Relaxed surfaces of BeTe (P63mc)

Miller indices refer to the conventional cell with roughly a = 4.0 Å, c = 6.6 Å. A slab's termination, or an adsorbate's site, needn't be the most stable one. Unless it was free, the lattice is the bulk crystal's, which may come from another functional.

A (11-20) slab (14 Be and 14 Te atoms), relaxed in r2SCAN:
28
Lattice="6.5816 0 0 0 6.9052 0 0 0 26.2201" pbc="T T F"
Te 5.738 2.24 7.011
Te 2.448 4.665 7.011
Be 3.496 2.644 7.614
Be 0.205 4.261 7.614
Te 2.423 1.134 9.121
Be 6.537 1.187 9.067
Be 3.247 5.718 9.067
Te 5.714 5.771 9.121
Be 3.257 2.299 11.128
Te 5.718 2.3 11.11
Te 2.427 4.605 11.11
Be 6.548 4.606 11.128
Te 2.424 1.147 13.11
Be 6.546 1.156 13.11
Be 3.256 5.749 13.11
Te 5.715 5.759 13.11
Be 3.257 2.299 15.093
Te 5.718 2.3 15.11
Te 2.427 4.605 15.11
Be 6.548 4.606 15.093
Te 2.423 1.134 17.099
Te 5.714 5.771 17.099
Be 6.537 1.187 17.153
Be 3.247 5.718 17.153
Be 3.496 2.644 18.606
Be 0.205 4.261 18.606
Te 5.738 2.24 19.209
Te 2.448 4.665 19.209

A (10-10) slab (10 Be and 10 Te atoms), relaxed in r2SCAN:
20
Lattice="3.9867 0 0 0 6.5816 0 0 0 29.2212" pbc="T T F"
Te 1.993 2.502 6.993
Be 1.993 0.293 7.667
Be 0 3.187 8.217
Te 0 5.709 8.261
Te 0 2.435 10.572
Be 0 6.566 10.608
Be 1.993 3.25 11.726
Te 1.993 5.715 11.737
Te 1.993 2.427 14.034
Be 1.993 6.552 14.041
Be 0 3.261 15.18
Te 0 5.718 15.187
Te 0 2.424 17.485
Be 0 6.541 17.496
Be 1.993 3.275 18.613
Te 1.993 5.726 18.649
Te 1.993 2.418 20.96
Be 1.993 6.478 21.004
Be 0 3.584 21.554
Te 0 5.793 22.229

A (21-30) slab (16 Be and 16 Te atoms), relaxed in r2SCAN:
32
Lattice="6.5816 0 0 0 10.5478 0 0 0 23.8297" pbc="T T F"
Te 2.445 8.333 7.012
Te 5.729 5.949 7.466
Be 0.216 8.034 7.684
Be 3.485 6.461 7.983
Te 2.462 1.548 8.297
Be 3.173 9.829 8.814
Te 5.678 9.797 8.849
Be 0.243 1.331 8.939
Te 2.415 5.246 9.737
Be 6.529 5.303 9.681
Be 3.229 2.944 10.121
Te 5.703 3.029 10.165
Te 2.406 9.038 11.035
Be 6.527 9.034 11.073
Be 3.244 6.774 11.477
Te 5.706 6.77 11.484
Te 2.415 2.271 12.345
Be 6.535 2.267 12.353
Be 3.236 0.007 12.757
Te 5.697 0.003 12.795
Te 2.412 6.012 13.664
Be 6.52 6.097 13.708
Be 3.238 3.738 14.148
Te 5.706 3.795 14.092
Be 3.534 7.71 14.891
Te 2.388 9.791 14.981
Be 6.464 9.76 15.016
Te 5.753 7.493 15.533
Be 0.194 2.58 15.847
Be 3.507 1.007 16.146
Te 2.438 3.092 16.363
Te 5.736 0.708 16.818
